Relaxed structures from a DFT study of Al(CH3)Cl adsorbed on Ni(111)

They can include metastable forms and reference structures, such as a clean host or a free molecule. Learned potentials proposed many of the starting structures, and made any amorphous part.

A slab (AlCClH3Ni64, net moment 38.8 μB), relaxed in rev-vdW-DF2 with the first 32 atoms held:
70
Lattice="9.8909 0 0 -4.9455 8.5658 0 0 0 22.5" pbc="T T F"
Ni 0 0 6
Ni 2.473 0 6
Ni 4.946 0 6
Ni 7.418 0 6
Ni -1.236 2.141 6
Ni 1.236 2.141 6
Ni 3.709 2.141 6
Ni 6.182 2.141 6
Ni -2.473 4.283 6
Ni 0 4.283 6
Ni 2.473 4.283 6
Ni 4.946 4.283 6
Ni -3.709 6.424 6
Ni -1.236 6.424 6
Ni 1.236 6.424 6
Ni 3.709 6.424 6
Ni 0 1.428 8.019
Ni 2.473 1.428 8.019
Ni 4.946 1.428 8.019
Ni 7.418 1.428 8.019
Ni -1.236 3.569 8.019
Ni 1.236 3.569 8.019
Ni 3.709 3.569 8.019
Ni 6.182 3.569 8.019
Ni -2.473 5.71 8.019
Ni 0 5.71 8.019
Ni 2.473 5.71 8.019
Ni 4.946 5.71 8.019
Ni -3.709 7.852 8.019
Ni -1.236 7.852 8.019
Ni 1.236 7.852 8.019
Ni 3.709 7.852 8.019
Ni 3.711 0.71 10.034
Ni 6.18 0.717 10.014
Ni 8.673 0.705 10.049
Ni 7.424 2.848 10.031
Ni 0.004 2.853 10.033
Ni 2.475 2.852 10.035
Ni 4.95 2.852 10.032
Ni -1.23 4.995 10.033
Ni 1.245 4.999 10.038
Ni 3.715 4.986 10.015
Ni 6.184 4.997 10.03
Ni -2.468 7.136 10.033
Ni 0.01 7.137 10.038
Ni 2.478 7.136 10.014
Ni 4.953 7.15 10.048
Ni 1.23 0.705 10.059
Ni 4.951 0.004 12.036
Ni 7.394 0.008 11.999
Ni 3.715 2.14 12.032
Ni 6.184 2.139 12.028
Ni -1.239 2.156 12.025
Ni 1.245 2.153 12.025
Ni -2.466 4.281 12.029
Ni 0.01 4.291 12.03
Ni 2.483 4.278 12.037
Ni 4.949 4.279 12.027
Ni -3.692 6.406 12.024
Ni -1.22 6.421 12.031
Ni 3.709 6.392 12
Ni -2.452 8.56 12.026
Ni 1.256 6.429 12.059
Ni -4.942 8.563 12.174
Al 2.975 7.427 14.018
Cl 4.925 8.532 14.502
H 1.192 6.35 15.509
C 2.105 6.933 15.697
H 2.789 6.332 16.316
H 1.835 7.839 16.262

A slab (AlCClH3Ni64, net moment 38.9 μB), relaxed in rev-vdW-DF2 with the first 32 atoms held:
70
Lattice="9.8909 0 0 -4.9455 8.5658 0 0 0 22.5" pbc="T T F"
Ni 0 0 6
Ni 2.473 0 6
Ni 4.946 0 6
Ni 7.418 0 6
Ni -1.236 2.141 6
Ni 1.236 2.141 6
Ni 3.709 2.141 6
Ni 6.182 2.141 6
Ni -2.473 4.283 6
Ni 0 4.283 6
Ni 2.473 4.283 6
Ni 4.946 4.283 6
Ni -3.709 6.424 6
Ni -1.236 6.424 6
Ni 1.236 6.424 6
Ni 3.709 6.424 6
Ni 0 1.428 8.019
Ni 2.473 1.428 8.019
Ni 4.946 1.428 8.019
Ni 7.418 1.428 8.019
Ni -1.236 3.569 8.019
Ni 1.236 3.569 8.019
Ni 3.709 3.569 8.019
Ni 6.182 3.569 8.019
Ni -2.473 5.71 8.019
Ni 0 5.71 8.019
Ni 2.473 5.71 8.019
Ni 4.946 5.71 8.019
Ni -3.709 7.852 8.019
Ni -1.236 7.852 8.019
Ni 1.236 7.852 8.019
Ni 3.709 7.852 8.019
Ni 1.244 0.712 10.032
Ni 3.717 0.705 10.018
Ni 6.184 0.705 10.018
Ni 8.657 0.712 10.032
Ni 0.004 2.854 10.035
Ni 2.474 2.857 10.018
Ni 4.95 2.864 10.041
Ni 7.425 2.857 10.019
Ni -1.235 4.997 10.034
Ni 1.244 4.997 10.034
Ni -2.47 7.134 10.034
Ni 0.005 7.14 10.037
Ni 2.479 7.133 10.034
Ni 4.95 7.134 10.03
Ni 3.725 4.985 10.058
Ni 6.175 4.985 10.058
Ni 0.005 0.001 12.028
Ni -1.228 2.138 12.031
Ni 1.237 2.138 12.03
Ni 3.684 2.12 12.001
Ni 6.219 2.119 12.001
Ni -2.447 4.275 12.024
Ni 0.004 4.284 12.032
Ni 2.456 4.275 12.023
Ni -3.698 6.434 12.023
Ni -1.228 6.429 12.032
Ni 1.237 6.429 12.032
Ni 3.707 6.434 12.024
Ni -2.468 8.563 12.036
Ni 2.478 8.563 12.035
Ni 4.95 0.015 12.053
Ni 4.95 4.275 12.175
Al 4.953 2.022 14.014
Cl 4.944 4.26 14.504
H 0.019 8.496 15.492
C 4.956 1.012 15.688
H 4.06 1.257 16.279
H 5.844 1.271 16.285

A slab (AlCClH3Ni64, net moment 38.7 μB), relaxed in rev-vdW-DF2 with the first 32 atoms held:
70
Lattice="9.8909 0 0 -4.9455 8.5658 0 0 0 22.5" pbc="T T F"
Ni 0 0 6
Ni 2.473 0 6
Ni 4.946 0 6
Ni 7.418 0 6
Ni -1.236 2.141 6
Ni 1.236 2.141 6
Ni 3.709 2.141 6
Ni 6.182 2.141 6
Ni -2.473 4.283 6
Ni 0 4.283 6
Ni 2.473 4.283 6
Ni 4.946 4.283 6
Ni -3.709 6.424 6
Ni -1.236 6.424 6
Ni 1.236 6.424 6
Ni 3.709 6.424 6
Ni 0 1.428 8.019
Ni 2.473 1.428 8.019
Ni 4.946 1.428 8.019
Ni 7.418 1.428 8.019
Ni -1.236 3.569 8.019
Ni 1.236 3.569 8.019
Ni 3.709 3.569 8.019
Ni 6.182 3.569 8.019
Ni -2.473 5.71 8.019
Ni 0 5.71 8.019
Ni 2.473 5.71 8.019
Ni 4.946 5.71 8.019
Ni -3.709 7.852 8.019
Ni -1.236 7.852 8.019
Ni 1.236 7.852 8.019
Ni 3.709 7.852 8.019
Ni 1.234 0.711 10.048
Ni 3.71 0.703 10.014
Ni 6.189 0.712 10.029
Ni 8.669 0.708 10.044
Ni 0.01 2.852 10.035
Ni 2.479 2.851 10.016
Ni 4.952 2.854 10.013
Ni 7.419 2.851 10.032
Ni -1.232 4.992 10.033
Ni 1.237 4.997 10.018
Ni 3.715 5.006 10.039
Ni 6.19 5.007 10.039
Ni -2.477 7.13 10.046
Ni 0.007 7.136 10.031
Ni 2.488 7.127 10.049
Ni 4.949 7.134 10.046
Ni 2.513 0.009 12.015
Ni 7.394 0.014 12.015
Ni 3.721 2.113 12.018
Ni 6.183 2.139 12.045
Ni -1.233 2.154 12.024
Ni 1.255 2.155 12.045
Ni 4.965 4.25 12.02
Ni -2.457 4.271 12.027
Ni 0.007 4.282 12.034
Ni 2.453 4.281 12.018
Ni -1.215 6.415 12.027
Ni 1.231 6.415 12.026
Ni 0.007 8.559 12.027
Ni 0.004 0.034 12.085
Ni -3.674 6.398 12.095
Ni 3.693 6.401 12.115
Al 3.662 3.517 13.893
Cl 4.991 7.19 13.868
C 3.684 3.591 15.843
H 4.644 3.218 16.232
H 3.549 4.628 16.185
H 2.875 2.976 16.263

A slab (AlCClH3Ni64, net moment 38.7 μB), relaxed in rev-vdW-DF2 with the first 32 atoms held:
70
Lattice="9.8909 0 0 -4.9455 8.5658 0 0 0 22.5" pbc="T T F"
Ni 0 0 6
Ni 2.473 0 6
Ni 4.946 0 6
Ni 7.418 0 6
Ni -1.236 2.141 6
Ni 1.236 2.141 6
Ni 3.709 2.141 6
Ni 6.182 2.141 6
Ni -2.473 4.283 6
Ni 0 4.283 6
Ni 2.473 4.283 6
Ni 4.946 4.283 6
Ni -3.709 6.424 6
Ni -1.236 6.424 6
Ni 1.236 6.424 6
Ni 3.709 6.424 6
Ni 0 1.428 8.019
Ni 2.473 1.428 8.019
Ni 4.946 1.428 8.019
Ni 7.418 1.428 8.019
Ni -1.236 3.569 8.019
Ni 1.236 3.569 8.019
Ni 3.709 3.569 8.019
Ni 6.182 3.569 8.019
Ni -2.473 5.71 8.019
Ni 0 5.71 8.019
Ni 2.473 5.71 8.019
Ni 4.946 5.71 8.019
Ni -3.709 7.852 8.019
Ni -1.236 7.852 8.019
Ni 1.236 7.852 8.019
Ni 3.709 7.852 8.019
Ni 6.182 0.714 10.034
Ni 8.664 0.714 10.033
Ni 0.005 2.851 10.029
Ni 2.477 2.852 10.025
Ni 4.95 2.851 10.029
Ni 7.423 2.858 10.039
Ni -1.236 4.99 10.018
Ni 1.239 4.996 10.03
Ni 3.717 4.996 10.031
Ni 6.192 4.991 10.019
Ni 0.007 7.141 10.018
Ni 2.477 7.138 10.034
Ni 4.947 7.142 10.018
Ni -2.468 7.153 10.047
Ni 1.256 0.7 10.066
Ni 3.699 0.699 10.066
Ni 7.423 0.003 12.032
Ni -1.234 2.145 12.032
Ni 6.189 2.145 12.031
Ni 1.231 2.159 12.012
Ni 3.724 2.158 12.012
Ni -2.468 4.296 12.048
Ni 0.005 4.282 12.03
Ni 2.478 4.287 12.026
Ni 4.951 4.282 12.03
Ni -1.193 6.404 11.997
Ni 1.246 6.422 12.031
Ni 3.71 6.423 12.03
Ni 6.151 6.405 11.998
Ni 0.025 8.557 12.027
Ni 4.93 8.558 12.025
Ni 2.478 0.01 12.262
Al -2.463 6.818 13.94
H 2.474 1.268 14.044
C 2.479 0.247 14.477
H 1.575 0.195 15.109
H 3.383 0.203 15.107
Cl -2.457 5.696 15.733

A slab (AlCClH3Ni64, net moment 38.8 μB), relaxed in rev-vdW-DF2 with the first 32 atoms held:
70
Lattice="9.8909 0 0 -4.9455 8.5658 0 0 0 22.5" pbc="T T F"
Ni 0 0 6
Ni 2.473 0 6
Ni 4.946 0 6
Ni 7.418 0 6
Ni -1.236 2.141 6
Ni 1.236 2.141 6
Ni 3.709 2.141 6
Ni 6.182 2.141 6
Ni -2.473 4.283 6
Ni 0 4.283 6
Ni 2.473 4.283 6
Ni 4.946 4.283 6
Ni -3.709 6.424 6
Ni -1.236 6.424 6
Ni 1.236 6.424 6
Ni 3.709 6.424 6
Ni 0 1.428 8.019
Ni 2.473 1.428 8.019
Ni 4.946 1.428 8.019
Ni 7.418 1.428 8.019
Ni -1.236 3.569 8.019
Ni 1.236 3.569 8.019
Ni 3.709 3.569 8.019
Ni 6.182 3.569 8.019
Ni -2.473 5.71 8.019
Ni 0 5.71 8.019
Ni 2.473 5.71 8.019
Ni 4.946 5.71 8.019
Ni -3.709 7.852 8.019
Ni -1.236 7.852 8.019
Ni 1.236 7.852 8.019
Ni 3.709 7.852 8.019
Ni 1.244 0.705 10.013
Ni 3.711 0.715 10.029
Ni 6.187 0.711 10.032
Ni 8.663 0.716 10.039
Ni 0.006 2.853 10.015
Ni 4.95 2.851 10.03
Ni 7.429 2.853 10.038
Ni -1.236 5 10.012
Ni 6.185 4.994 10.029
Ni -2.466 7.136 10.032
Ni 0.007 7.13 10.03
Ni 2.476 7.135 10.03
Ni 4.949 7.134 10.03
Ni 2.482 2.872 10.056
Ni 1.26 4.987 10.057
Ni 3.701 4.986 10.062
Ni 7.427 0.005 12.03
Ni 1.236 2.109 11.999
Ni 3.726 2.123 12.026
Ni 6.197 2.137 12.031
Ni -2.465 4.287 12.03
Ni -0.024 4.291 11.997
Ni 4.974 4.274 12.013
Ni -3.701 6.423 12.028
Ni -1.232 6.421 12.027
Ni 1.234 6.438 12.027
Ni 3.72 6.442 12.013
Ni -4.933 8.562 12.031
Ni -2.467 8.563 12.026
Ni 0.007 8.563 12.028
Ni -1.218 2.145 12.056
Ni 2.486 4.284 12.256
Al 0.954 3.408 13.956
H 3.549 4.872 14.024
C 2.678 4.378 14.503
H 3.106 3.578 15.131
H 2.217 5.154 15.138
Cl -0.061 2.833 15.723
